Relaxed surfaces of Ta3S8Se (P21/m)

Miller indices refer to the conventional cell with roughly a = 9.5 Å, b = 3.3 Å, c = 15.0 Å, beta = 110.0°. A slab's termination, or an adsorbate's site, needn't be the most stable one. Unless it was free, the lattice is the bulk crystal's, which may come from another functional.

A (100) slab (32 S, 4 Se and 12 Ta atoms), relaxed in r2SCAN+rVV10:
48
Lattice="3.3647 0 0 0 14.9191 0 0 0 31.3311" pbc="T T F"
S 0.841 7.204 7.444
Se 2.524 0.249 8.075
S 2.524 12.559 8.154
S 2.524 9.783 8.303
S 2.524 2.566 8.442
S 0.841 5.617 8.772
Ta 2.524 7.425 9.31
Ta 0.841 11.269 9.458
Ta 0.841 1.305 9.806
S 0.841 8.674 10.649
S 0.841 13.761 10.602
S 0.841 3.636 10.939
S 2.524 11.296 11.315
S 2.524 6.234 11.62
S 2.524 1.173 11.653
Ta 2.524 13.629 12.45
Ta 2.524 3.658 12.796
Ta 0.841 7.493 12.955
S 2.524 9.306 13.46
S 0.841 12.364 13.802
S 0.841 5.135 13.974
S 0.841 2.359 14.104
Se 0.841 14.68 14.18
S 2.524 7.739 14.817
S 0.841 10.488 16.514
S 2.524 0.949 17.227
Se 2.524 3.547 17.151
S 2.524 13.092 17.357
S 2.524 5.863 17.529
S 0.841 8.921 17.871
Ta 2.524 10.734 18.376
Ta 0.841 14.569 18.535
Ta 0.841 4.598 18.882
S 0.841 2.135 19.678
S 0.841 11.993 19.711
S 0.841 6.931 20.017
S 2.524 14.591 20.392
S 2.524 4.466 20.729
S 2.524 9.553 20.682
Ta 2.524 2.003 21.525
Ta 2.524 6.958 21.873
Ta 0.841 10.802 22.022
S 2.524 12.61 22.559
S 0.841 0.742 22.889
S 0.841 8.444 23.028
S 0.841 5.668 23.177
Se 0.841 3.059 23.256
S 2.524 11.023 23.887

A (201) slab (48 S, 6 Se and 18 Ta atoms), relaxed in r2SCAN+rVV10 with the first 46 atoms held:
72
Lattice="3.3647 0 0 0 34.363 0 0 0 31.4666" pbc="T T F"
Ta 0.841 30.398 12.238
Ta 0.841 7.713 12.677
S 2.524 9.592 12.678
S 0.841 33.1 12.689
S 2.524 1.263 13.102
S 0.841 24.771 13.113
Ta 2.524 26.65 13.114
Ta 2.524 3.965 13.553
S 2.524 21.742 13.579
Se 2.524 19.415 13.819
S 2.524 30.91 14.02
S 0.841 28.214 14.069
S 0.841 5.707 14.286
S 2.524 8.443 14.406
Ta 2.524 33.456 14.507
S 2.524 16.915 14.573
S 0.841 3.057 15.153
Ta 0.841 20.879 15.218
S 0.841 11.529 15.32
S 2.524 14.266 15.44
S 0.841 23.426 15.705
S 2.524 26.121 15.657
Se 0.841 0.557 15.907
S 0.841 32.593 16.147
Ta 0.841 16.007 16.173
S 0.841 18.709 16.624
Ta 0.841 27.686 16.612
S 2.524 29.564 16.613
S 0.841 10.38 17.048
Ta 2.524 12.259 17.049
S 2.524 21.235 17.037
S 2.524 7.352 17.514
Ta 2.524 23.938 17.488
Se 2.524 5.024 17.754
S 0.841 13.823 18.004
S 2.524 16.519 17.955
S 0.841 25.679 18.221
S 2.524 28.415 18.341
Ta 2.524 19.065 18.442
S 2.524 2.524 18.508
S 0.841 23.029 19.088
Ta 0.841 6.488 19.153
S 2.524 34.238 19.375
S 0.841 9.035 19.64
S 2.524 11.73 19.592
Se 0.841 20.53 19.842
S 0.841 6.226 7.609
S 0.841 4.837 9.206
Ta 2.524 6.69 9.432
S 2.524 1.764 9.634
Se 2.524 33.789 9.889
S 0.841 8.347 10.136
S 2.524 31.298 10.638
Ta 0.841 0.903 11.279
S 0.841 25.918 11.385
S 2.524 28.657 11.512
S 0.841 3.454 11.748
S 2.524 6.093 11.816
Ta 0.841 1.555 19.986
S 0.841 18.198 20.085
S 0.841 4.252 20.512
Ta 0.841 13.279 20.555
S 2.524 15.164 20.595
S 2.524 6.787 20.977
Ta 2.524 9.515 21.444
S 2.524 1.932 21.825
S 0.841 11.265 22.151
Ta 2.524 4.513 22.325
S 2.524 13.985 22.294
S 0.841 8.585 23.009
Se 0.841 5.944 23.759
S 0.841 3.648 23.962

A (101) slab (32 S, 4 Se and 12 Ta atoms), relaxed in r2SCAN+rVV10 with the first 28 atoms held:
48
Lattice="3.3647 0 0 0 20.3561 0 0 0 31.5672" pbc="T T F"
Ta 0.841 0.578 12.185
S 0.841 3.171 12.171
Ta 0.841 7.526 12.237
S 2.524 16.92 12.319
S 2.524 14.488 13.681
Ta 2.524 4.018 13.821
S 2.524 8.576 13.792
S 2.524 1.279 13.901
S 0.841 19.077 13.984
S 0.841 11.78 14.093
Ta 0.841 16.338 14.064
S 0.841 5.868 14.204
S 0.841 3.436 15.566
Ta 2.524 12.83 15.648
S 2.524 17.185 15.714
Ta 2.524 19.778 15.699
S 0.841 10.987 16.01
S 0.841 14.55 16.282
Se 0.841 1.129 16.79
S 2.524 8.106 17.053
S 0.841 19.248 17.474
Se 2.524 5.868 17.738
S 2.524 12.804 18.245
S 2.524 16.367 18.517
Ta 0.841 7.576 18.828
S 0.841 10.168 18.814
Ta 0.841 14.523 18.88
S 2.524 3.562 18.961
S 0.841 5.095 7.547
Ta 2.524 5.9 9.248
S 0.841 4.037 9.378
S 0.841 7.663 9.621
S 2.524 1.11 10.406
Se 2.524 19.219 11.105
S 2.524 5.77 11.702
S 2.524 9.373 11.898
S 2.524 15.576 20.433
S 2.524 8.28 20.547
Ta 2.524 11.021 20.468
S 0.841 5.728 20.638
Ta 0.841 3.021 20.711
S 2.524 1.255 20.834
S 0.841 12.873 20.835
S 0.841 10.444 22.199
S 2.524 3.828 22.404
Ta 2.524 6.401 22.364
Se 0.841 8.105 23.452
S 0.841 5.874 24.132
